Relaxed structures: P-6m2 GaSe(0001) on Fm-3m MgSe(100)

6 cells of GaSe(0001) on 5 of MgSe(100), with [1-210] along [011]; the film is strained by +2.5% and −1.4% in the plane and −0.2% along its normal. The learned potential PET-MAD placed the film on the substrate, for up to three pairs of terminations. DFT then relaxed up to 6 Å on each side of the interface, with the rest of the substrate held and the rest of the film rigid, and the same atoms of each slab alone.

The interface (48 Ga, 35 Mg and 83 Se atoms), relaxed in r2SCAN+rVV10:
166
Lattice="3.8544 0 0 0 19.2722 0 0 0 64" pbc="T T F"
Se 1.933 1.92 7.643
Se 1.933 5.774 7.643
Se 1.933 9.629 7.643
Se 1.933 13.483 7.643
Se 1.933 17.338 7.643
Mg 0.005 3.851 7.856
Mg 0.005 7.705 7.856
Mg 0.005 11.559 7.856
Mg 0.005 15.414 7.856
Mg 0.005 19.268 7.856
Mg 1.928 1.928 10.38
Mg 1.928 5.783 10.38
Mg 1.928 9.637 10.38
Mg 1.928 13.492 10.38
Mg 1.928 17.346 10.38
Se 3.853 3.852 10.486
Se 3.853 7.706 10.486
Se 3.853 11.561 10.486
Se 3.853 15.415 10.486
Se 3.853 19.269 10.486
Mg 0 0 13.174
Se 1.927 1.927 13.174
Mg 0 3.854 13.174
Se 1.927 5.782 13.174
Mg 0 7.709 13.174
Se 1.927 9.636 13.174
Mg 0 11.563 13.174
Se 1.927 13.491 13.174
Mg 0 15.418 13.174
Se 1.927 17.345 13.174
Se 0 0 15.899
Mg 1.927 1.927 15.899
Se 0 3.854 15.899
Mg 1.927 5.782 15.899
Se 0 7.709 15.899
Mg 1.927 9.636 15.899
Se 0 11.563 15.899
Mg 1.927 13.491 15.899
Se 0 15.418 15.899
Mg 1.927 17.345 15.899
Mg 0 0 18.625
Se 1.927 1.927 18.625
Mg 0 3.854 18.625
Se 1.927 5.782 18.625
Mg 0 7.709 18.625
Se 1.927 9.636 18.625
Mg 0 11.563 18.625
Se 1.927 13.491 18.625
Mg 0 15.418 18.625
Se 1.927 17.345 18.625
Se 0.002 -0.001 21.316
Se 0.001 3.869 21.325
Se 0.002 7.712 21.322
Se 0 11.556 21.326
Se 0.002 15.42 21.317
Mg 1.929 1.945 21.399
Mg 1.93 5.788 21.412
Mg 1.929 9.644 21.412
Mg 1.929 13.482 21.404
Mg 1.93 17.349 21.414
Mg 0.002 0.011 23.932
Mg 0 7.721 23.939
Mg 0.002 15.422 23.933
Mg 0.002 3.879 23.971
Mg 0.002 11.557 23.974
Se 1.927 1.943 24.109
Se 1.927 13.483 24.118
Se 1.93 5.797 24.158
Se 1.928 9.636 24.158
Se 1.932 17.35 24.169
Se 0.054 4.532 27.587
Se 1.987 7.775 27.606
Se 0.056 11.016 27.581
Se 0.055 17.418 27.634
Se 1.983 1.328 27.66
Se 1.985 14.237 27.656
Ga 1.982 5.595 28.739
Ga 0.059 8.839 28.746
Ga 0.055 2.389 28.783
Ga 1.984 12.051 28.751
Ga 0.056 15.267 28.801
Ga 1.981 18.442 28.795
Ga 0.056 2.403 31.218
Ga 1.983 5.607 31.196
Ga 0.056 8.83 31.202
Ga 1.983 12.036 31.202
Ga 0.056 15.253 31.226
Ga 1.982 18.457 31.221
Se 1.983 1.356 32.361
Se 0.056 4.568 32.361
Se 1.983 7.78 32.361
Se 0.056 10.992 32.361
Se 1.983 14.204 32.361
Se 0.056 17.416 32.361
Se 0.064 2.417 35.628
Se 1.991 5.629 35.628
Se 0.064 8.841 35.628
Se 1.991 12.053 35.628
Se 0.064 15.265 35.628
Se 1.991 18.477 35.628
Ga 0.063 0.252 36.774
Ga 1.99 3.464 36.774
Ga 0.063 6.676 36.774
Ga 1.99 9.888 36.774
Ga 0.063 13.1 36.774
Ga 1.99 16.312 36.774
Ga 0.062 0.248 39.206
Ga 1.989 3.46 39.206
Ga 0.062 6.672 39.206
Ga 1.989 9.884 39.206
Ga 0.062 13.096 39.206
Ga 1.989 16.308 39.206
Se 0.062 2.412 40.354
Se 1.989 5.624 40.354
Se 0.062 8.836 40.354
Se 1.989 12.048 40.354
Se 0.062 15.26 40.354
Se 1.989 18.472 40.354
Se 1.988 1.361 43.62
Se 0.06 4.573 43.62
Se 1.988 7.785 43.62
Se 0.06 10.997 43.62
Se 1.988 14.209 43.62
Se 0.06 17.421 43.62
Ga 0.059 2.407 44.768
Ga 1.986 5.619 44.768
Ga 0.059 8.831 44.768
Ga 1.986 12.043 44.768
Ga 0.059 15.255 44.768
Ga 1.986 18.468 44.768
Ga 0.057 2.403 47.201
Ga 1.984 5.615 47.201
Ga 0.057 8.827 47.201
Ga 1.984 12.039 47.201
Ga 0.057 15.251 47.201
Ga 1.984 18.463 47.201
Se 1.983 1.356 48.349
Se 0.056 4.568 48.349
Se 1.983 7.78 48.349
Se 0.056 10.992 48.349
Se 1.983 14.204 48.349
Se 0.056 17.416 48.349
Se 0.064 2.417 51.616
Se 1.991 5.629 51.616
Se 0.064 8.841 51.616
Se 1.991 12.053 51.616
Se 0.064 15.265 51.616
Se 1.991 18.477 51.616
Ga 0.064 0.251 52.766
Ga 1.991 3.463 52.766
Ga 0.064 6.675 52.766
Ga 1.991 9.887 52.766
Ga 0.064 13.099 52.766
Ga 1.991 16.311 52.766
Ga 0.065 0.25 55.206
Ga 1.992 3.462 55.206
Ga 0.065 6.674 55.206
Ga 1.992 9.886 55.206
Ga 0.065 13.098 55.206
Ga 1.992 16.31 55.206
Se 0.066 2.415 56.357
Se 1.993 5.627 56.357
Se 0.066 8.839 56.357
Se 1.993 12.051 56.357
Se 0.066 15.263 56.357
Se 1.993 18.475 56.357

The strained slab of P-6m2 GaSe(0001) alone (48 Ga and 48 Se atoms), relaxed in r2SCAN+rVV10:
96
Lattice="3.8544 0 0 0 19.2722 0 0 0 43.2" pbc="T T F"
Se 1.985 1.355 7.231
Se 0.057 4.567 7.231
Se 1.985 7.779 7.231
Se 0.057 10.991 7.231
Se 1.985 14.203 7.231
Se 0.057 17.415 7.231
Ga 0.056 2.402 8.383
Ga 1.984 5.614 8.383
Ga 0.056 8.826 8.383
Ga 1.984 12.038 8.383
Ga 0.056 15.25 8.383
Ga 1.984 18.462 8.383
Ga 0.056 2.401 10.822
Ga 1.983 5.613 10.822
Ga 0.056 8.825 10.822
Ga 1.983 12.037 10.822
Ga 0.056 15.249 10.822
Ga 1.983 18.462 10.822
Se 1.983 1.356 11.972
Se 0.056 4.568 11.972
Se 1.983 7.78 11.972
Se 0.056 10.992 11.972
Se 1.983 14.204 11.972
Se 0.056 17.416 11.972
Se 0.064 2.417 15.239
Se 1.991 5.629 15.239
Se 0.064 8.841 15.239
Se 1.991 12.053 15.239
Se 0.064 15.265 15.239
Se 1.991 18.477 15.239
Ga 0.063 0.252 16.386
Ga 1.99 3.464 16.386
Ga 0.063 6.676 16.386
Ga 1.99 9.888 16.386
Ga 0.063 13.1 16.386
Ga 1.99 16.312 16.386
Ga 0.062 0.248 18.817
Ga 1.989 3.46 18.817
Ga 0.062 6.672 18.817
Ga 1.989 9.884 18.817
Ga 0.062 13.096 18.817
Ga 1.989 16.308 18.817
Se 0.062 2.412 19.965
Se 1.989 5.624 19.965
Se 0.062 8.836 19.965
Se 1.989 12.048 19.965
Se 0.062 15.26 19.965
Se 1.989 18.472 19.965
Se 1.988 1.361 23.231
Se 0.06 4.573 23.231
Se 1.988 7.785 23.231
Se 0.06 10.997 23.231
Se 1.988 14.209 23.231
Se 0.06 17.421 23.231
Ga 0.059 2.407 24.379
Ga 1.986 5.619 24.379
Ga 0.059 8.831 24.379
Ga 1.986 12.043 24.379
Ga 0.059 15.255 24.379
Ga 1.986 18.468 24.379
Ga 0.057 2.403 26.812
Ga 1.984 5.615 26.812
Ga 0.057 8.827 26.812
Ga 1.984 12.039 26.812
Ga 0.057 15.251 26.812
Ga 1.984 18.463 26.812
Se 1.983 1.356 27.961
Se 0.056 4.568 27.961
Se 1.983 7.78 27.961
Se 0.056 10.992 27.961
Se 1.983 14.204 27.961
Se 0.056 17.416 27.961
Se 0.064 2.417 31.227
Se 1.991 5.629 31.227
Se 0.064 8.841 31.227
Se 1.991 12.053 31.227
Se 0.064 15.265 31.227
Se 1.991 18.477 31.227
Ga 0.064 0.251 32.377
Ga 1.991 3.463 32.377
Ga 0.064 6.675 32.377
Ga 1.991 9.887 32.377
Ga 0.064 13.099 32.377
Ga 1.991 16.311 32.377
Ga 0.065 0.25 34.818
Ga 1.992 3.462 34.818
Ga 0.065 6.674 34.818
Ga 1.992 9.886 34.818
Ga 0.065 13.098 34.818
Ga 1.992 16.31 34.818
Se 0.066 2.415 35.969
Se 1.993 5.627 35.969
Se 0.066 8.839 35.969
Se 1.993 12.051 35.969
Se 0.066 15.263 35.969
Se 1.993 18.475 35.969

The strained slab of P-6m2 GaSe(0001) alone (48 Ga and 48 Se atoms), relaxed in r2SCAN+rVV10:
96
Lattice="3.8544 0 0 0 19.2722 0 0 0 43.2" pbc="T T F"
Se 2.018 2.425 7.233
Se 0.093 5.637 7.233
Se 2.018 8.849 7.233
Se 0.091 12.06 7.232
Se 2.019 15.273 7.233
Se 0.093 18.485 7.232
Ga 2.019 0.26 8.383
Ga 0.089 3.472 8.383
Ga 2.019 6.684 8.383
Ga 0.089 9.895 8.383
Ga 2.018 13.107 8.383
Ga 0.091 16.319 8.383
Ga 2.017 0.26 10.823
Ga 0.09 3.472 10.823
Ga 2.017 6.685 10.822
Ga 0.09 9.896 10.823
Ga 2.017 13.107 10.823
Ga 0.09 16.32 10.822
Se 2.018 2.426 11.972
Se 0.09 5.638 11.972
Se 2.018 8.851 11.972
Se 0.09 12.062 11.972
Se 2.018 15.275 11.972
Se 0.09 18.487 11.972
Se 0.089 1.375 15.238
Se 2.016 4.587 15.238
Se 0.089 7.799 15.238
Se 2.016 11.011 15.238
Se 0.089 14.223 15.238
Se 2.016 17.436 15.238
Ga 2.015 2.422 16.387
Ga 0.088 5.634 16.387
Ga 2.015 8.846 16.387
Ga 0.088 12.058 16.387
Ga 2.015 15.27 16.387
Ga 0.088 18.482 16.387
Ga 2.012 2.417 18.819
Ga 0.085 5.629 18.819
Ga 2.012 8.841 18.819
Ga 0.085 12.053 18.819
Ga 2.012 15.265 18.819
Ga 0.085 18.477 18.819
Se 0.085 1.37 19.968
Se 2.012 4.582 19.968
Se 0.085 7.794 19.968
Se 2.012 11.007 19.968
Se 0.085 14.218 19.968
Se 2.012 17.43 19.968
Se 2.02 2.431 23.235
Se 0.093 5.643 23.235
Se 2.02 8.855 23.235
Se 0.093 12.067 23.235
Se 2.02 15.279 23.235
Se 0.093 18.491 23.235
Ga 2.019 0.266 24.381
Ga 0.091 3.478 24.381
Ga 2.019 6.69 24.381
Ga 0.091 9.902 24.381
Ga 2.019 13.114 24.381
Ga 0.091 16.326 24.381
Ga 2.018 0.263 26.813
Ga 0.091 3.474 26.813
Ga 2.018 6.686 26.813
Ga 0.091 9.899 26.813
Ga 2.018 13.111 26.813
Ga 0.091 16.323 26.813
Se 2.018 2.426 27.961
Se 0.09 5.638 27.961
Se 2.018 8.851 27.961
Se 0.09 12.062 27.961
Se 2.018 15.275 27.961
Se 0.09 18.487 27.961
Se 0.089 1.375 31.227
Se 2.016 4.587 31.227
Se 0.089 7.799 31.227
Se 2.016 11.011 31.227
Se 0.089 14.223 31.227
Se 2.016 17.436 31.227
Ga 2.016 2.421 32.376
Ga 0.089 5.633 32.376
Ga 2.016 8.845 32.376
Ga 0.089 12.057 32.376
Ga 2.016 15.269 32.376
Ga 0.089 18.481 32.376
Ga 2.017 2.422 34.816
Ga 0.09 5.634 34.816
Ga 2.017 8.846 34.816
Ga 0.09 12.058 34.816
Ga 2.017 15.27 34.816
Ga 0.09 18.482 34.816
Se 0.091 1.375 35.968
Se 2.018 4.587 35.968
Se 0.091 7.799 35.968
Se 2.018 11.011 35.968
Se 0.091 14.223 35.968
Se 2.018 17.435 35.968
